Relaxed surfaces of MgCrTiP3O12 (R3c)

Miller indices refer to the conventional cell with roughly a = 8.6 Å, c = 20.8 Å. A slab's termination, or an adsorbate's site, needn't be the most stable one. Unless it was free, the lattice is the bulk crystal's, which may come from another functional.

A (11-20) slab (6 Cr, 6 Mg, 72 O, 18 P and 6 Ti atoms, net moment 18 μB), relaxed in r2SCAN+rVV10+U:
108
Lattice="8.3852 0 0 -0.2261 11.9359 0 0 0 28.7571" pbc="T T F"
O 5.383 7.471 7.242
O 2.967 10.769 7.568
O 1.362 3.016 8.517
O 7.039 3.272 8.517
P 5.254 7.352 8.684
P 2.504 10.589 8.934
P 0.021 3.091 9.211
O 6.078 6.082 9.239
O 3.839 7.243 9.287
O 1.786 9.276 9.354
O 5.899 8.602 9.479
O 1.532 11.715 9.465
O 3.808 10.497 9.935
Ti 6.171 4.389 9.966
Cr 2.11 1.679 10.052
O 0.12 1.798 10.092
O 8.201 4.311 10.193
O 4.029 1.265 10.29
Cr 2.324 7.733 10.252
Ti 5.477 10.108 10.402
O 6.276 0.092 10.493
O 4.316 4.622 10.514
Mg -0.192 11.835 10.662
O 2.086 5.793 10.757
O 6.04 2.611 10.865
P 5.336 1.278 11.035
O 2.258 3.314 11.07
P 2.99 4.621 11.237
O 0.489 7.828 11.232
O 7.531 9.98 11.201
Mg 0.182 5.859 11.317
O 1.715 0.684 11.758
O 6.597 5.312 11.754
O 3 8.166 11.974
P 8.164 8.895 12.103
O 5.14 9.535 12.133
O 5.201 0.968 12.569
O 3.117 4.852 12.79
P 3.987 8.852 12.868
O 7.257 8.091 13.015
O 0.76 9.74 12.984
P 1.25 1.105 13.139
O 8.129 0.905 13.193
P 6.881 4.779 13.17
O 0.062 4.987 13.26
O 6.513 3.36 13.409
O 1.605 2.555 13.508
O 3.324 10.029 13.637
O 4.556 7.805 13.839
O 2.077 0.235 14.124
Cr 6.486 1.584 14.062
Ti 1.691 4.254 14.168
O 6.094 5.665 14.151
Mg 3.954 11.908 14.241
Mg 4.067 5.941 14.517
O 1.964 6.203 14.633
Ti 1.578 10.222 14.589
O 5.981 11.633 14.606
Cr 6.372 7.552 14.695
O 4.669 1.837 14.918
O 3.437 4.061 15.12
O 1.492 8.523 15.249
O 6.4 9.327 15.348
O -0.051 10.955 15.497
O 8.016 6.873 15.564
P 1.137 7.073 15.618
P 6.768 10.747 15.587
O 7.37 2.123 15.743
O 0.873 3.772 15.773
P 4.101 2.884 15.889
O 3.004 10.82 15.967
O 5.088 6.936 16.188
O 5.253 3.568 16.624
P 8.277 2.927 16.654
O 3.113 2.198 16.783
O 1.602 6.652 17
O 6.484 11.279 17.003
Mg 0.069 11.827 17.44
O 0.602 1.86 17.525
P 2.877 10.589 17.52
O 7.644 4.012 17.556
P 5.223 7.246 17.722
O 2.145 9.282 17.687
O 5.927 8.579 17.892
O 1.973 11.761 18
Mg -0.079 5.867 18.096
O 4.203 10.59 18.244
O 6.163 6.06 18.264
Ti 5.59 4.14 18.355
Cr 2.437 1.765 18.505
O 3.916 7.233 18.467
O 8.087 10.279 18.564
Cr 1.997 7.647 18.705
O 0.007 7.766 18.665
O 3.921 4.529 18.822
Ti 6.058 10.357 18.791
O 6.012 2.634 19.278
O 1.645 5.747 19.292
O 1.899 3.308 19.403
O 6.191 0.115 19.518
O 3.952 1.275 19.47
P -0.092 9.059 19.546
P 2.617 4.622 19.823
P 5.367 1.384 20.073
O 1.249 8.984 20.24
O 6.926 9.24 20.24
O 3.08 4.801 21.189
O 5.496 1.503 21.515

A (0001) slab (4 Cr, 4 Mg, 48 O, 12 P and 4 Ti atoms, net moment 12.1 μB), relaxed in r2SCAN+rVV10+U with the first 35 atoms held:
72
Lattice="8.4974 0 0 -4.2487 7.359 0 0 0 29.2967" pbc="T T F"
Ti 0 0 11.747
O 5.126 1.045 11.714
O 2.591 2.397 11.714
O 5.029 3.917 11.714
O 0.832 3.679 12.814
O -1.478 4.798 12.814
O 0.646 6.24 12.814
P 5.497 0.288 12.955
P 1.75 2.454 12.955
P 5.499 4.617 12.955
O 7.029 0.149 13.156
O 0.863 1.198 13.156
O 4.854 6.013 13.156
O 5.019 1.032 14.22
O 2.632 2.496 14.22
O 5.094 3.831 14.22
Cr 0 4.906 14.15
Mg 0 0 14.706
Ti 4.249 2.453 15.147
O -0.877 3.498 15.114
O 1.658 4.85 15.114
O -0.78 6.37 15.114
O -0.646 1.334 16.215
O 3.416 6.132 16.215
O -2.77 7.251 16.215
P -1.249 2.741 16.355
P 2.499 4.907 16.355
P -1.25 7.07 16.355
O 3.643 1.107 16.557
O 5.718 2.602 16.557
O 3.385 3.651 16.557
Cr 0 0 17.55
O -0.771 3.485 17.62
O 1.616 4.949 17.62
O -0.846 6.284 17.62
Cr 0 0 8.19
O -0.723 1.686 8.209
O 3.15 5.89 8.209
O -2.427 7.142 8.209
Mg 4.249 2.453 8.277
O 3.507 1.12 9.381
O 5.774 2.478 9.381
O 3.465 3.762 9.381
P -1.206 2.241 9.615
P 2.911 5.194 9.615
P -1.705 7.283 9.615
O -0.453 3.428 10.03
O 1.506 5.252 10.03
O -1.053 6.037 10.03
O 1.461 0.372 10.61
O 7.445 1.079 10.61
O 3.841 5.908 10.61
Cr 4.249 2.453 10.859
Mg 0 4.906 11.275
Mg 4.249 2.453 18.145
Ti 0 4.906 18.715
O 0.232 1.388 18.896
O -3.163 6.464 18.896
O 2.931 6.866 18.896
O 5.422 1.298 19.125
O 2.662 2.014 19.125
O 4.662 4.047 19.125
P 5.944 0.056 19.721
P 1.325 2.183 19.721
P 5.477 5.12 19.721
O 0.843 3.608 19.882
O -1.546 4.825 19.882
O 0.703 6.285 19.882
Ti 0 0 20.446
O 6.746 0.3 21.054
O 1.136 1.366 21.054
O 4.864 5.692 21.054

A (02-21) slab (6 Cr, 6 Mg, 72 O, 18 P and 6 Ti atoms, net moment 18 μB), relaxed in r2SCAN+rVV10+U with the first 43 atoms held:
108
Lattice="8.4974 0 0 -4.2487 13.8197 0 0 0 27.089" pbc="T T F"
O 2.78 12.325 11.31
O 5.081 5.052 11.396
O 0.846 6.463 11.496
Mg 0 0.004 11.732
O 3.371 7.283 11.982
O 1.478 1.469 12.105
O -0.863 8.73 12.088
Cr 0 2.803 12.236
P 2.998 1.575 12.309
O 3.478 9.747 12.441
O 6.84 3.742 12.463
O 0.646 11.764 12.497
P 5.999 4.973 12.627
O 3.468 0.23 12.778
O -1.616 6.226 12.81
O -3.643 12.06 12.782
P 3 8.37 12.947
Ti 0 7.13 13.017
O 1.469 8.544 13.121
O 7.665 1.271 13.206
O 3.403 2.681 13.307
Mg 0 10.042 13.542
O 0.877 3.502 13.793
O 5.112 4.948 13.899
O -1.478 11.508 13.916
Cr 0 12.841 14.047
P -2.998 11.613 14.12
O 0.771 5.966 14.251
O 3.603 7.982 14.307
O 1.658 13.78 14.273
P 6.748 1.191 14.437
O 5.865 2.444 14.62
O -0.606 8.278 14.592
O 5.029 10.268 14.588
Ti 4.249 3.348 14.827
P 1.249 4.588 14.758
O 2.78 4.762 14.931
O 0.832 11.309 15.017
O -3.403 12.719 15.117
Mg 4.249 6.261 15.353
O -0.877 13.54 15.603
O 7.634 1.167 15.709
O 5.727 7.726 15.726
O 3.77 9.274 7.398
O -0.372 2.289 8.03
O 1.401 9.523 8.439
O -1.967 11.763 8.442
O -3.741 13.746 8.424
P 2.963 9.291 8.61
O 6.47 0.42 8.726
Cr -0.288 10.722 8.752
P 7.858 1.145 8.889
O 4.86 2.602 8.969
P -2.509 13.038 9.114
O 2.933 0.193 9.173
O 0.576 5.879 9.156
Mg 0.784 7.792 9.221
O 2.895 7.885 9.397
Ti 4.734 0.974 9.45
O -0.843 8.926 9.606
O 3.467 10.304 9.697
O 0.695 11.779 9.975
O 2.765 5.281 10.247
Mg 4.05 3.736 10.303
O 8.018 1.364 10.425
P 1.189 5.344 10.423
Cr 4.112 6.727 10.439
O -3.119 12.645 10.486
O 5.796 7.638 10.587
P -1.79 8.829 10.837
O 0.767 3.997 10.925
O 3.631 2.021 10.993
O -2.572 10.116 11.007
O 5.288 0.123 11.123
Ti 4.237 10.988 11.205
P 1.241 12.44 11.23
P -1.281 7.946 15.917
O 3.394 2.202 15.967
Cr 4.162 9.033 15.953
O 0.687 4.267 16.141
O 2.532 9.971 16.074
P 1.768 11.253 16.239
O 5.047 4.583 16.381
O -0.545 6.743 16.417
O 2.683 12.459 16.477
P 3.092 0.798 16.662
Mg 0.12 2.495 16.667
Ti 4.417 13.25 16.668
O 1.434 0.935 16.821
O 3.051 7.436 16.828
O -1.053 9.213 16.756
O 7.187 3.63 17.452
O 0.837 11.211 17.493
Cr -0.345 5.339 17.589
O 4.891 9.681 17.565
P 5.736 4.308 17.786
O -3.304 12.131 17.801
O 3.711 0.616 17.967
O 6.41 5.667 18.235
O 1.295 6.054 18.161
P 2.225 7.321 18.17
Ti -0.124 9.84 18.19
O 1.14 8.518 18.256
P -3.243 10.716 18.63
O 4.916 3.57 18.732
O -1.682 10.508 18.921
O 3.098 7.328 19.36
O 4.441 10.825 19.83

A (10-10) slab (10 Cr, 10 Mg, 120 O, 30 P and 10 Ti atoms, net moment 30 μB), relaxed in r2SCAN+rVV10+U with the first 56 atoms held:
180
Lattice="8.4974 0 0 0 20.4004 0 0 0 26.9937" pbc="T T F"
P 3 5.053 11.347
P 5.497 15.253 11.347
O 3.371 3.812 12.104
O 3.478 6.318 12.09
O 5.126 14.013 12.104
O 5.019 16.519 12.09
O 4.854 8.655 12.165
O 3.643 18.855 12.165
O 5.081 1.513 12.285
O 7.634 5.255 12.256
O 3.416 11.713 12.285
O 0.863 15.455 12.256
O 0.846 2.918 12.436
O 0.646 8.313 12.393
O 7.652 13.119 12.436
O 7.851 18.513 12.393
O 0.78 0.412 12.522
O 7.717 10.612 12.522
P 1.25 1.653 13.222
P 7.247 11.853 13.222
O 2.77 1.513 13.404
O 5.727 11.713 13.404
Mg 4.249 0.004 13.511
Cr 4.249 2.848 13.511
O 5.907 3.812 13.455
P 6.748 5.053 13.512
Ti 4.249 7.245 13.511
Mg 4.249 10.204 13.511
Cr 4.249 13.048 13.511
O 2.591 14.013 13.455
P 1.75 15.253 13.512
Ti 4.249 17.445 13.511
O 5.865 6.318 13.555
O 2.632 16.519 13.555
O 2.78 8.655 13.66
O 5.718 18.855 13.66
P 1.249 8.453 13.8
P 7.249 18.653 13.8
O 0.771 9.718 14.543
O 7.727 19.919 14.543
O 0.606 1.855 14.618
O 0.877 7.212 14.557
O 7.892 12.055 14.618
O 7.62 17.413 14.557
O 7.665 4.913 14.738
O 5.112 8.655 14.709
O 0.832 15.113 14.738
O 3.385 18.855 14.709
O 4.895 1.513 14.846
O 3.603 11.713 14.846
O 3.403 6.318 14.889
O 5.094 16.519 14.889
O 3.468 3.812 14.975
O 5.029 14.013 14.975
P 2.998 5.053 15.675
P 5.499 15.253 15.675
O 7.832 4.624 7.229
O 1.095 8.147 7.245
O 0.666 14.824 7.229
O 7.403 18.347 7.245
O 0.587 1.717 7.468
O 7.911 11.917 7.468
O 6.369 6.639 8.072
O 2.128 16.839 8.072
P 7.037 5.231 8.281
P 1.461 15.431 8.281
O 2.76 9.689 8.421
O 5.737 19.889 8.421
P 1.893 8.243 8.457
P 6.604 18.443 8.457
O 2.902 1.702 8.575
O 5.618 4.485 8.605
O 3.088 7.276 8.605
O 5.596 11.902 8.575
O 2.879 14.685 8.605
O 5.409 17.477 8.605
P 1.221 1.659 8.772
Cr 4.662 6.201 8.806
P 7.276 11.86 8.772
Cr 3.836 16.401 8.806
Ti 4.255 0.308 8.878
Ti 4.243 10.509 8.878
Mg 4.135 3.286 9.093
Mg 4.362 13.486 9.093
O 0.956 0.475 9.696
O 1.007 2.954 9.685
O 7.796 5.266 9.701
O 7.542 10.675 9.696
O 7.49 13.154 9.685
O 0.702 15.466 9.701
O 1.072 8.257 9.806
O 5.128 9.315 9.841
O 7.425 18.457 9.806
O 3.37 19.515 9.841
O 5.078 1.718 9.856
O 3.488 4.912 9.903
O 3.419 11.918 9.856
O 5.009 15.112 9.903
O 5.229 6.858 10.462
O 3.268 17.058 10.462
P 5.599 8.249 10.88
P 2.898 18.449 10.88
O 6.795 0.332 11.011
O 6.899 2.868 11.03
Ti 0.053 3.873 10.964
Mg 0.07 6.793 10.974
O 7.107 8.283 10.987
Cr 0.03 9.639 11.008
O 1.703 10.533 11.011
O 1.598 13.068 11.03
Ti 8.444 14.073 10.964
Mg 8.427 16.993 10.974
O 1.391 18.484 10.987
Cr 8.467 19.839 11.008
P 6.055 1.618 11.112
P 2.442 11.818 11.112
O 1.465 5.263 11.236
O 7.032 15.464 11.236
Mg 0.068 3.407 15.827
O 1.485 4.933 15.789
Mg 8.43 13.607 15.827
O 7.012 15.134 15.789
Ti 8.485 0.462 15.971
O 6.895 7.281 16.042
P 6.032 8.506 15.965
O 6.814 9.812 16.026
Ti 0.012 10.662 15.971
O 1.602 17.482 16.042
P 2.465 18.707 15.965
O 1.684 20.012 16.026
O 7.09 1.846 16.082
Cr 0.12 6.255 16.082
O 1.407 12.046 16.082
Cr 8.377 16.455 16.082
P 5.546 1.934 16.198
P 2.952 12.134 16.198
O 5.284 3.355 16.62
O 3.214 13.555 16.62
O 1.237 2.072 16.925
O 7.26 12.272 16.925
O 3.657 5.292 17.026
O 4.841 15.493 17.026
O 5.073 8.469 17.224
O 3.424 18.669 17.224
O 5.037 0.971 17.289
O 1.403 7.251 17.339
O 0.863 9.71 17.26
O 3.461 11.171 17.289
O 7.095 17.451 17.339
O 7.634 19.91 17.26
O 8.124 4.579 17.412
O 0.373 14.779 17.412
Mg 3.664 6.951 18.06
Mg 4.833 17.151 18.06
P 1.335 8.548 18.234
Cr 4.502 9.988 18.214
P 7.162 18.749 18.234
Cr 3.996 20.189 18.214
P 1.82 2.223 18.341
P 6.677 12.424 18.341
Ti 4.756 4.115 18.398
Ti 3.741 14.315 18.398
O 3.001 3.199 18.518
O 2.918 8.777 18.514
O 5.497 13.399 18.518
O 5.579 18.977 18.514
O 2.425 0.841 18.754
O 6.073 11.041 18.754
P 7.974 4.121 18.908
P 0.523 14.321 18.908
O 6.537 3.491 18.977
O 1.96 13.691 18.977
O 0.563 2.766 19.137
O 4.724 5.641 19.13
O 7.935 12.966 19.137
O 3.774 15.841 19.13
O 0.531 8.512 19.447
O 7.966 18.712 19.447
O 8.345 5.093 19.922
O 0.152 15.293 19.922

A (10-10) slab (10 Cr, 10 Mg, 120 O, 30 P and 10 Ti atoms, net moment 26.8 μB), relaxed in r2SCAN+rVV10+U with the first 56 atoms held:
180
Lattice="8.4974 0 0 0 20.4004 0 0 0 26.8572" pbc="T T F"
P 1.249 8.453 11.21
P 7.249 18.653 11.21
O 0.606 1.855 12.028
O 0.877 7.212 11.967
O 0.771 9.718 11.953
O 7.892 12.055 12.028
O 7.62 17.413 11.967
O 7.727 19.919 11.953
O 7.665 4.913 12.148
O 5.112 8.655 12.119
O 0.832 15.113 12.148
O 3.385 18.855 12.119
O 4.895 1.513 12.256
O 3.403 6.318 12.3
O 3.603 11.713 12.256
O 5.094 16.519 12.3
O 3.468 3.812 12.386
O 5.029 14.013 12.386
P 2.998 5.053 13.085
P 5.499 15.253 13.085
O 1.478 4.913 13.267
O 6.84 7.212 13.319
O 7.019 15.113 13.267
O 1.658 17.413 13.319
Ti 0 0.445 13.375
Mg 0 3.404 13.375
Cr 0 6.248 13.375
P 5.999 8.453 13.376
O 6.881 9.718 13.418
Ti 0 10.645 13.375
Mg 0 13.604 13.375
Cr 0 16.449 13.375
P 2.499 18.653 13.376
O 1.616 19.919 13.418
O 7.029 1.855 13.524
O 1.469 12.055 13.524
P 5.497 1.653 13.663
P 3 11.853 13.663
O 5.126 0.412 14.42
O 5.019 2.918 14.406
O 3.371 10.612 14.42
O 3.478 13.119 14.406
O 3.643 5.255 14.481
O 4.854 15.455 14.481
O 0.863 1.855 14.572
O 5.081 8.313 14.601
O 7.634 12.055 14.572
O 3.416 18.513 14.601
O 7.851 4.913 14.709
O 0.646 15.113 14.709
O 0.78 7.212 14.839
O 0.846 9.718 14.753
O 7.717 17.413 14.839
O 7.652 19.919 14.753
P 1.25 8.453 15.538
P 7.247 18.653 15.538
O 4.861 8.07 7.093
O 3.637 18.27 7.093
O 3.544 5.057 7.324
O 4.953 15.257 7.324
O 6.349 10.038 7.94
O 2.149 20.238 7.94
O 6.848 2.881 8.228
P 5.667 8.636 8.163
O 1.65 13.081 8.228
P 2.831 18.836 8.163
O 7.351 0.445 8.401
P 6.219 1.462 8.425
O 1.147 10.645 8.401
P 2.278 11.662 8.425
O 7.08 7.871 8.474
O 1.417 18.072 8.474
O 1.337 5.138 8.609
O 7.16 15.338 8.609
Ti 8.475 3.701 8.745
P 2.991 5.052 8.672
Cr 8.029 9.56 8.71
Ti 0.022 13.901 8.745
P 5.506 15.252 8.672
Cr 0.468 19.76 8.71
Mg 0.056 6.671 9.044
Mg 8.442 16.871 9.044
O 3.306 6.351 9.536
O 5.191 16.551 9.536
O 5.253 1.394 9.626
O 0.898 2.382 9.609
O 3.311 3.865 9.577
O 4.936 8.68 9.576
O 3.245 11.595 9.626
O 7.6 12.582 9.609
O 5.186 14.066 9.577
O 3.562 18.881 9.576
O 7.545 5.138 9.68
O 0.952 15.338 9.68
O 0.748 8.32 9.762
O 7.749 18.52 9.762
O 1.012 0.007 10.369
O 7.486 10.208 10.369
P 1.346 1.434 10.737
P 7.151 11.635 10.737
O 2.856 1.472 10.882
Cr 4.246 2.849 10.923
O 5.941 3.701 10.908
Ti 4.196 7.251 10.856
Mg 4.236 10.16 10.941
O 5.642 11.672 10.882
Cr 4.251 13.05 10.923
O 2.556 13.902 10.908
Ti 4.301 17.452 10.856
Mg 4.261 20.36 10.941
P 6.675 5 10.986
O 5.808 6.243 10.96
P 1.823 15.2 10.986
O 2.689 16.444 10.96
O 2.779 8.662 11.09
O 5.718 18.863 11.09
O 2.764 8.3 15.747
O 5.733 18.5 15.747
O 2.665 0.503 15.76
P 1.805 1.722 15.798
O 5.833 10.703 15.76
P 6.692 11.922 15.798
O 2.586 3.027 15.854
Ti 4.3 3.845 15.919
Mg 4.24 6.781 15.854
Cr 4.215 9.645 15.872
O 5.911 13.227 15.854
Ti 4.197 14.045 15.919
Mg 4.257 16.981 15.854
Cr 4.282 19.845 15.872
O 5.739 5.319 16.023
O 2.758 15.519 16.023
P 7.275 5.064 16.124
P 1.223 15.264 16.124
O 7.403 3.632 16.682
O 1.094 13.833 16.682
O 0.528 8.66 16.891
O 7.97 18.861 16.891
O 0.859 1.607 17.042
O 8.006 6.052 16.963
O 7.638 11.808 17.042
O 0.491 16.252 16.963
O 3.343 5.254 17.058
O 4.978 8.289 17.146
O 5.155 15.454 17.058
O 3.519 18.489 17.146
O 5.295 0.313 17.22
O 5.029 2.782 17.209
O 3.203 10.514 17.22
O 3.469 12.983 17.209
Cr 0.009 2.992 17.964
Cr 8.489 13.192 17.964
Mg 0.011 0.029 18.149
P 5.519 1.555 18.096
Mg 8.486 10.23 18.149
P 2.979 11.755 18.096
O 7.102 1.631 18.287
O 1.473 4.012 18.325
O 1.395 11.832 18.287
O 7.024 14.212 18.325
P 2.573 5.128 18.435
Ti 0.167 7.415 18.436
O 6.553 9.833 18.413
P 5.924 15.329 18.435
Ti 8.331 17.615 18.436
O 1.945 20.033 18.413
P 5.782 8.546 18.479
P 2.715 18.746 18.479
O 1.774 6.441 18.602
O 6.724 16.641 18.602
O 6.718 7.36 18.751
O 1.779 17.56 18.751
O 4.822 1.527 19.397
O 0.462 8.771 19.38
O 3.675 11.727 19.397
O 8.036 18.971 19.38
O 3.529 4.842 19.529
O 4.57 8.547 19.45
O 4.968 15.043 19.529
O 3.927 18.748 19.45

A (10-10) slab (16 Cr, 16 Mg, 192 O, 48 P and 16 Ti atoms, net moment 48 μB), relaxed in r2SCAN+rVV10+U with the first 100 atoms held:
288
Lattice="8.4974 0 0 0 20.4004 0 0 0 34.3527" pbc="T T F"
O 5.865 6.318 13.555
O 2.632 16.519 13.555
O 2.78 8.655 13.66
O 5.718 18.855 13.66
P 1.249 8.453 13.8
P 7.249 18.653 13.8
O 0.771 9.718 14.543
O 7.727 19.919 14.543
O 0.606 1.855 14.618
O 0.877 7.212 14.557
O 7.892 12.055 14.618
O 7.62 17.413 14.557
O 7.665 4.913 14.738
O 5.112 8.655 14.709
O 0.832 15.113 14.738
O 3.385 18.855 14.709
O 4.895 1.513 14.846
O 3.603 11.713 14.846
O 3.403 6.318 14.889
O 5.094 16.519 14.889
O 3.468 3.812 14.975
O 5.029 14.013 14.975
P 2.998 5.053 15.675
P 5.499 15.253 15.675
O 1.478 4.913 15.857
O 6.84 7.212 15.908
O 7.019 15.113 15.857
O 1.658 17.413 15.908
Ti 0 0.445 15.964
Mg 0 3.404 15.964
Cr 0 6.248 15.964
P 5.999 8.453 15.965
O 6.881 9.718 16.008
Ti 0 10.645 15.964
Mg 0 13.604 15.964
Cr 0 16.449 15.964
P 2.499 18.653 15.965
O 1.616 19.919 16.008
O 7.029 1.855 16.113
O 1.469 12.055 16.113
P 5.497 1.653 16.253
P 3 11.853 16.253
O 5.126 0.412 17.01
O 5.019 2.918 16.996
O 3.371 10.612 17.01
O 3.478 13.119 16.996
O 3.643 5.255 17.071
O 4.854 15.455 17.071
O 0.863 1.855 17.162
O 5.081 8.313 17.191
O 7.634 12.055 17.162
O 3.416 18.513 17.191
O 7.851 4.913 17.299
O 0.846 9.718 17.342
O 0.646 15.113 17.299
O 7.652 19.919 17.342
O 0.78 7.212 17.428
O 7.717 17.413 17.428
P 1.25 8.453 18.128
P 7.247 18.653 18.128
O 2.77 8.313 18.31
O 5.727 18.513 18.31
O 2.591 0.412 18.361
P 1.75 1.653 18.418
Ti 4.249 3.845 18.417
Mg 4.249 6.804 18.417
Cr 4.249 9.648 18.417
O 5.907 10.612 18.361
P 6.748 11.853 18.418
Ti 4.249 14.045 18.417
Mg 4.249 17.005 18.417
Cr 4.249 19.849 18.417
O 2.632 2.918 18.461
O 5.865 13.119 18.461
O 5.718 5.255 18.566
O 2.78 15.455 18.566
P 7.249 5.053 18.706
P 1.249 15.253 18.706
O 7.727 6.318 19.449
O 0.771 16.519 19.449
O 7.62 3.812 19.463
O 0.606 8.655 19.524
O 0.877 14.013 19.463
O 7.892 18.855 19.524
O 0.832 1.513 19.644
O 3.385 5.255 19.615
O 7.665 11.713 19.644
O 5.112 15.455 19.615
O 5.094 2.918 19.795
O 4.895 8.313 19.752
O 3.403 13.119 19.795
O 3.603 18.513 19.752
O 5.029 0.412 19.881
O 3.468 10.612 19.881
P 5.499 1.653 20.581
P 2.998 11.853 20.581
O 7.019 1.513 20.763
O 1.658 3.812 20.814
O 1.478 11.713 20.763
O 6.84 14.013 20.814
O 0.993 8.313 7.238
O 7.504 18.513 7.238
O 0.664 1.734 7.432
O 7.499 4.273 7.383
O 7.833 11.934 7.432
O 0.998 14.473 7.383
O 6.243 6.485 8.055
O 2.255 16.685 8.055
P 6.835 5.077 8.393
O 3.072 7.369 8.405
P 1.859 8.318 8.406
P 1.662 15.278 8.393
O 5.426 17.569 8.405
P 6.639 18.519 8.406
O 2.724 9.762 8.45
O 5.773 19.962 8.45
O 2.873 1.742 8.716
O 5.625 11.942 8.716
P 1.21 1.665 8.773
Cr 4.515 6.201 8.839
P 7.287 11.865 8.773
Cr 3.983 16.401 8.839
Ti 4.267 0.367 8.866
O 5.438 4.461 8.95
Ti 4.23 10.567 8.866
O 3.059 14.661 8.95
Mg 3.933 3.323 9.605
Mg 4.564 13.523 9.605
O 0.871 0.476 9.667
O 0.948 2.956 9.697
O 7.75 5.247 9.722
O 7.626 10.676 9.667
O 7.55 13.157 9.697
O 0.748 15.447 9.722
O 1.096 8.225 9.795
O 7.401 18.425 9.795
O 3.16 5.138 9.864
O 5.109 9.374 9.854
O 5.337 15.338 9.864
O 3.389 19.574 9.854
O 5.041 1.7 9.954
O 3.457 11.9 9.954
O 5.102 6.92 10.471
O 3.395 17.121 10.471
Ti 8.465 3.855 10.947
Mg 0.018 6.79 10.945
P 5.576 8.287 10.871
O 7.093 8.267 10.914
Ti 0.032 14.055 10.947
Mg 8.479 16.991 10.945
O 1.404 18.468 10.914
P 2.922 18.487 10.871
O 6.747 0.254 11.046
Cr 0.059 9.606 10.977
O 1.75 10.454 11.046
Cr 8.439 19.806 10.977
O 6.899 2.791 11.089
O 1.599 12.991 11.089
P 6.039 1.55 11.172
P 2.458 11.75 11.172
P 2.852 5.123 11.368
O 1.327 5.26 11.421
P 5.645 15.324 11.368
O 7.17 15.46 11.421
O 3.47 3.782 11.824
O 5.027 13.982 11.824
O 7.542 5.207 12.229
O 3.375 6.28 12.208
O 4.933 8.69 12.206
O 0.955 15.408 12.229
O 5.123 16.48 12.208
O 3.565 18.89 12.206
O 5.107 1.476 12.377
O 0.813 2.951 12.446
O 0.651 8.303 12.391
O 3.39 11.676 12.377
O 7.684 13.151 12.446
O 7.847 18.503 12.391
O 0.71 0.428 12.477
O 7.788 10.628 12.477
P 1.196 1.668 13.179
P 7.301 11.868 13.179
O 2.737 1.518 13.345
O 5.76 11.719 13.345
Cr 4.215 2.848 13.495
O 5.862 3.807 13.503
P 6.738 5.033 13.51
Cr 4.282 13.048 13.495
O 2.635 14.007 13.503
P 1.76 15.233 13.51
Mg 4.213 0.002 13.57
Ti 4.258 7.243 13.55
Mg 4.284 10.202 13.57
Ti 4.239 17.444 13.55
Ti 0.016 7.252 20.84
Ti 8.482 17.452 20.84
Mg 0.033 0.009 20.895
Cr 0.006 2.834 20.852
P 2.511 5.059 20.899
O 1.629 6.331 20.936
Mg 8.464 10.209 20.895
Cr 8.492 13.034 20.852
P 5.987 15.26 20.899
O 6.868 16.531 20.936
O 7.007 8.668 21.063
O 1.49 18.868 21.063
P 5.463 8.469 21.184
P 3.034 18.669 21.184
O 4.808 1.859 21.929
O 4.967 9.754 21.884
O 3.69 12.059 21.929
O 3.53 19.954 21.884
O 5.036 7.26 21.974
O 3.461 17.46 21.974
O 7.585 6.298 22.085
O 0.913 16.498 22.085
O 7.606 3.77 22.221
O 3.397 4.974 22.156
O 0.883 8.579 22.165
O 0.891 13.97 22.221
O 5.1 15.174 22.156
O 7.615 18.779 22.165
O 0.704 1.493 22.259
O 7.793 11.693 22.259
P 7.257 5.044 22.912
P 1.241 15.244 22.912
O 5.749 4.951 23.147
O 2.748 15.151 23.147
Mg 4.331 3.428 23.184
Mg 4.166 13.628 23.184
Ti 4.253 0.475 23.341
Ti 4.245 10.675 23.341
P 1.795 8.49 23.413
O 2.569 9.806 23.429
P 6.703 18.69 23.413
O 5.928 20.006 23.429
O 2.877 1.878 23.508
Cr 4.382 6.261 23.512
O 5.621 12.078 23.508
Cr 4.116 16.462 23.512
P 1.331 1.962 23.59
O 2.662 7.274 23.556
P 7.167 12.162 23.59
O 5.835 17.474 23.556
O 1.041 3.404 23.912
O 7.456 13.604 23.912
O 7.991 5.342 24.222
O 0.506 15.542 24.222
O 5.49 2.079 24.252
O 3.008 12.279 24.252
O 5.123 9.702 24.595
O 3.374 19.902 24.595
O 0.805 1.063 24.732
O 5.701 7.253 24.743
O 0.821 8.501 24.662
O 7.693 11.263 24.732
O 2.796 17.453 24.743
O 7.676 18.702 24.662
O 3.901 4.62 24.771
O 4.596 14.82 24.771
Mg 7.846 6.974 25.343
Mg 0.652 17.174 25.343
P 5.586 8.576 25.61
Cr 0.23 10.034 25.61
P 2.911 18.777 25.61
Cr 8.268 20.234 25.61
P 6.067 2.263 25.668
Ti 0.487 4.165 25.679
P 2.43 12.463 25.668
Ti 8.01 14.366 25.679
O 7.223 3.275 25.797
O 1.275 13.475 25.797
O 7.154 8.822 25.904
O 1.344 19.022 25.904
O 6.686 0.905 26.117
O 1.812 11.105 26.117
O 2.273 3.545 26.293
P 3.718 4.151 26.26
O 6.225 13.745 26.293
P 4.779 14.352 26.26
O 0.395 5.677 26.428
O 8.103 15.877 26.428
O 4.801 2.793 26.46
O 3.697 12.993 26.46
O 4.743 8.548 26.796
O 3.754 18.748 26.796
O 4.087 5.107 27.289
O 4.41 15.307 27.289
